Relaxed point defects in Sc2Si2Te3Se2S (P1)

Each is one defect in a periodic cell, named by the atoms that it adds and removes. Nearby atoms may have rearranged, and its site needn't be the most stable one. Unless it was free, the lattice is the bulk crystal's, which may come from another functional.

S in place of one Sc atom (S6Sc9Se10Si10Te15, charge -3), loosely relaxed in r2SCAN+rVV10:
50
Lattice="-6.8112 4.091 -7.0277 0.0098 -11.6066 0.0006 -9.9239 1.7134 7.0283" pbc="T T T"
Si -7.051 -7.518 -5.864
Se -7.942 1.996 -5.442
Te -7.941 -1.602 -4.966
Se -8.131 -5.829 -4.943
Te -2.525 -7.749 -2.447
Te -2.244 -3.802 -1.979
Te -12.261 -1.976 -1.963
Te -5.589 -2 -1.966
Te -8.915 -7.836 -1.896
Te -8.982 -3.813 -1.933
Te -12.225 1.993 -1.91
Te -5.628 1.953 -1.944
S -12.354 -5.819 -1.51
S -5.733 -5.794 -1.528
S -9.039 -0.034 -1.487
S -2.295 -0.006 -1.542
Si -3.594 -5.786 -1.27
Si -10.243 -5.837 -1.158
Si -13.631 0.015 -1.202
Si -6.914 -0.031 -1.161
S -1.335 -8.125 -0.396
Sc -3.163 -9.616 -0.05
Sc -6.64 -7.757 0.008
Sc -6.666 -3.89 -0.037
Sc -13.486 -3.811 -0.047
Sc -10.048 -1.932 0.021
Sc -3.279 -1.916 -0.017
Sc -9.994 1.888 0.015
Sc -13.384 3.866 -0.015
Si -3.328 -5.884 1.013
Si -10.151 -5.812 1.099
Si -13.546 -0.109 1.071
Si -6.783 -0.057 1.097
Se -4.494 -3.891 1.513
Se -11.184 -7.804 1.646
Se -4.506 -7.777 1.619
Se -11.223 -3.856 1.63
Se -14.537 1.913 1.636
Se -14.515 -2.021 1.693
Se -7.865 -2.016 1.662
Se -7.82 1.934 1.656
Te -14.533 -5.809 1.837
Te -7.788 -5.811 1.887
Te -11.155 0.017 1.887
Te -4.436 0.001 1.882
Te -8.721 -7.965 4.973
Te -8.872 -0.286 5.176
S -8.825 -3.955 5.265
Si -10.085 1.81 5.908
Sc -9.874 -2.386 6.987

S in place of one Sc atom (S6Sc9Se10Si10Te15, charge -2, atomic moments summing to 0.6 μB), relaxed in r2SCAN+rVV10:
50
Lattice="-6.8112 4.091 -7.0277 0.0098 -11.6066 0.0006 -9.9239 1.7134 7.0283" pbc="T T T"
Si -7.06 -7.575 -5.824
Se -7.955 1.943 -5.426
Se -8.123 -5.844 -4.963
Te -7.916 -1.664 -5.043
Te -2.547 -7.753 -2.455
Te -2.255 -3.792 -1.999
Te -12.279 -1.995 -1.954
Te -5.595 -1.999 -1.963
Te -8.922 -7.813 -1.898
Te -8.976 -3.806 -1.946
Te -5.623 1.948 -1.939
Te -12.221 2.004 -1.924
S -12.382 -5.79 -1.489
S -5.718 -5.797 -1.536
S -9.04 -0.025 -1.501
S -2.322 -0.031 -1.547
Si -10.256 -5.812 -1.163
Si -3.586 -5.766 -1.25
Si -13.623 0.025 -1.221
Si -6.917 -0.029 -1.152
S -1.163 -8.208 -0.518
Sc -3.133 -9.627 -0.065
Sc -6.637 -7.754 0.004
Sc -6.68 -3.888 -0.04
Sc -13.428 -3.794 0.047
Sc -10.034 -1.917 0.015
Sc -3.303 -1.933 0
Sc -9.992 1.898 0.013
Sc -13.37 3.864 -0.005
Si -3.346 -5.846 1.031
Si -10.15 -5.81 1.096
Si -13.544 -0.089 1.052
Si -6.787 -0.046 1.109
Se -4.512 -3.888 1.549
Se -4.467 -7.782 1.594
Se -14.547 1.924 1.621
Se -11.185 -7.798 1.654
Se -11.199 -3.845 1.662
Se -14.532 -2.002 1.677
Se -7.861 -2.012 1.669
Se -7.827 1.946 1.68
Te -14.54 -5.826 1.856
Te -7.787 -5.816 1.895
Te -11.164 0.02 1.884
Te -4.427 0.021 1.881
Te -8.883 -7.897 5.088
Te -8.836 -0.254 5.123
S -8.818 -3.949 5.231
Si -10.139 1.721 5.947
Sc -9.867 -2.376 6.949

S in place of one Si atom (S6Sc10Se10Si9Te15, charge +2), relaxed in r2SCAN+rVV10:
50
Lattice="-6.8112 4.091 -7.0277 0.0098 -11.6066 0.0006 -9.9239 1.7134 7.0283" pbc="T T T"
Sc -6.721 -3.628 -6.812
Sc -6.718 0.159 -6.78
Si -6.992 -7.547 -5.921
Se -8.01 -5.583 -5.318
Se -8.023 2.1 -5.297
Te -8.094 -1.736 -5.132
Te -8.945 -7.783 -2.018
Te -8.992 -3.841 -2.004
Te -12.343 -2.039 -1.965
Te -5.6 -2.049 -1.995
Te -12.37 1.995 -1.983
Te -5.612 2.019 -1.97
Te -1.85 -3.702 -1.912
S -8.999 -0.025 -1.601
S -2.511 -0.049 -1.56
S -12.47 -5.839 -1.5
S -5.769 -5.816 -1.52
S -3.668 -5.813 -1.352
Si -10.297 -5.827 -1.222
Si -6.868 -0.021 -1.212
Si -13.579 -0.024 -1.121
Sc -10.014 -1.906 -0.068
Sc -10.009 1.888 -0.114
Sc -3.32 -9.717 -0.032
Sc -6.757 -7.771 -0.002
Sc -6.769 -3.864 -0.03
Sc -3.346 -1.945 0.006
Sc -13.35 3.831 0.043
Sc -13.272 -3.887 0.056
Si -3.557 -5.817 0.856
Si -10.171 -5.825 1.043
Si -13.46 -0.026 1.135
Si -6.827 -0.02 1.056
Se -4.527 -7.762 1.519
Se -4.552 -3.898 1.541
Se -11.208 -7.822 1.587
Se -7.885 -1.988 1.637
Se -7.893 1.939 1.643
Se -11.188 -3.847 1.659
Se -14.469 -2.024 1.75
Te -11.089 0.023 1.846
Se -14.475 1.944 1.786
Te -14.534 -5.81 1.861
Te -7.839 -5.803 1.911
Te -4.479 0.005 1.903
Te -9.26 -7.848 4.919
Te -11.722 -6.307 5.045
Te -9.182 -0.419 5.004
S -8.9 -4.109 5.657
Si -10.35 1.664 5.865

S in place of one Si atom (S6Sc10Se10Si9Te15, charge -2), loosely relaxed in r2SCAN+rVV10:
50
Lattice="-6.8112 4.091 -7.0277 0.0098 -11.6066 0.0006 -9.9239 1.7134 7.0283" pbc="T T T"
S -8.069 3.996 -5.974
Se -8.037 -4.652 -5.323
Se -8.055 1.115 -5.219
Te -8.006 -1.685 -5.022
Te -8.91 -7.801 -1.975
Te -2.249 -7.795 -2.022
Te -2.257 -3.838 -1.951
Te -8.948 -3.837 -1.881
Te -12.281 -2.058 -1.923
Te -5.539 -2.012 -1.874
Te -12.297 2.035 -1.929
Te -5.545 1.978 -1.905
S -2.466 -0.021 -1.807
S -12.368 -5.828 -1.525
S -5.677 -5.824 -1.519
S -8.986 -0.037 -1.509
Si -3.541 -5.839 -1.173
Si -13.518 -0.014 -1.209
Si -10.259 -5.842 -1.146
Si -6.853 -0.01 -1.144
Sc -6.646 -7.758 -0.013
Sc -6.659 -3.899 -0.001
Sc -10.029 -1.947 0.016
Sc -10.011 1.913 -0.045
Sc -3.038 -9.805 0.079
Sc -13.412 -3.992 0.111
Sc -3.066 -1.852 0.129
Sc -13.422 3.965 0.12
Si -10.17 -5.839 1.119
Si -3.589 -5.834 1.098
Si -13.473 -0.023 1.055
Si -6.819 -0.014 1.119
Se -14.558 -1.943 1.633
Se -14.547 1.903 1.645
Se -11.158 -7.846 1.665
Se -4.58 -7.805 1.672
Se -4.595 -3.876 1.682
Se -11.16 -3.841 1.685
Se -7.863 -1.989 1.68
Se -7.871 1.955 1.665
Te -14.543 -5.807 1.817
Te -7.815 -5.837 1.91
Te -11.119 0.003 1.891
Te -4.475 0.004 1.946
Te -8.939 -0.196 5.246
Te -8.943 -8.03 5.257
S -8.81 -4.096 5.325
Si -10.442 1.681 6.094
Sc -9.86 -5.899 6.886
Sc -9.825 -2.312 6.895

S in place of one Si atom (S6Sc10Se10Si9Te15, charge +1, atomic moments summing to 0.6 μB), loosely relaxed in r2SCAN+rVV10:
50
Lattice="-6.8112 4.091 -7.0277 0.0098 -11.6066 0.0006 -9.9239 1.7134 7.0283" pbc="T T T"
Sc -6.7 -3.649 -6.86
Sc -6.687 0.196 -6.905
Si -6.98 -7.543 -5.909
Se -8.032 -5.581 -5.351
Se -8.034 2.091 -5.362
Te -8.057 -1.706 -5.21
Te -9.043 -7.835 -2.013
Te -9.09 -3.786 -2.02
Te -5.654 -2.046 -2.004
Te -5.665 2.006 -1.964
Te -1.954 -3.81 -1.946
Te -12.296 -2.008 -1.939
Te -12.31 1.995 -1.944
S -2.381 -0.049 -1.609
S -6.31 -5.889 -1.502
S -12.437 -5.845 -1.493
S -3.421 -5.818 -1.491
S -9.042 -0.03 -1.531
Si -10.29 -5.815 -1.176
Si -6.906 -0.03 -1.188
Si -13.548 -0.014 -1.095
Sc -3.312 -9.722 -0.108
Sc -6.823 -3.95 -0.069
Sc -3.356 -1.939 -0.077
Sc -6.807 -7.74 0.026
Sc -13.348 -3.902 0
Sc -10.033 -1.924 0.022
Sc -10.019 1.871 0
Sc -13.365 3.857 0.06
Si -3.491 -5.816 0.709
Si -10.168 -5.824 1.099
Si -6.847 -0.045 1.078
Si -13.465 -0.02 1.169
Se -4.486 -7.74 1.4
Se -4.535 -3.926 1.405
Se -11.21 -7.812 1.654
Se -11.239 -3.859 1.661
Se -7.884 -2.014 1.677
Se -7.894 1.911 1.701
Se -14.483 -2.014 1.758
Te -4.466 0.001 1.849
Se -14.507 1.946 1.778
Te -14.537 -5.793 1.923
Te -7.864 -5.789 2.012
Te -11.11 0.001 1.956
Te -8.996 -7.885 5.061
Te -11.796 -6.133 5.063
Te -8.892 -0.316 5.085
S -8.857 -4.108 5.628
Si -10.205 1.675 5.877

S in place of one Si atom (S6Sc10Se10Si9Te15, charge -1, atomic moments summing to 0.6 μB), loosely relaxed in r2SCAN+rVV10:
50
Lattice="-6.8112 4.091 -7.0277 0.0098 -11.6066 0.0006 -9.9239 1.7134 7.0283" pbc="T T T"
S -8.005 4.011 -5.965
Se -8.033 -4.633 -5.34
Se -8.04 1.101 -5.197
Te -8.007 -1.698 -5.021
Te -2.288 -7.794 -2.057
Te -8.909 -7.806 -1.973
Te -2.263 -3.829 -1.961
Te -12.268 -2.048 -1.95
Te -12.293 2.029 -1.957
Te -8.95 -3.836 -1.88
Te -5.536 -2.019 -1.871
Te -5.555 1.971 -1.892
S -2.487 -0.029 -1.782
S -12.369 -5.83 -1.513
S -5.682 -5.818 -1.519
S -8.996 -0.042 -1.497
Si -3.547 -5.825 -1.171
Si -13.524 -0.012 -1.221
Si -10.25 -5.845 -1.147
Si -6.855 -0.023 -1.139
Sc -6.645 -7.751 -0.008
Sc -6.654 -3.9 0.006
Sc -10.01 -1.94 0.03
Sc -9.996 1.902 -0.037
Sc -3.051 -9.791 0.083
Sc -13.369 -3.919 0.051
Sc -13.382 3.892 0.062
Sc -3.056 -1.876 0.155
Si -13.46 -0.019 1.044
Si -10.169 -5.844 1.119
Si -3.592 -5.838 1.101
Si -6.819 -0.013 1.125
Se -14.556 -1.939 1.61
Se -14.539 1.904 1.633
Se -11.202 -7.826 1.684
Se -4.578 -7.811 1.675
Se -11.208 -3.871 1.698
Se -4.592 -3.879 1.696
Se -7.86 -1.992 1.696
Se -7.876 1.96 1.676
Te -14.592 -5.805 1.845
Te -7.82 -5.838 1.924
Te -11.116 0.001 1.901
Te -4.464 0.008 1.949
Te -8.934 -8.045 5.274
S -8.814 -4.085 5.309
Te -8.928 -0.183 5.261
Si -10.455 1.679 6.083
Sc -9.863 -5.88 6.865
Sc -9.839 -2.314 6.897
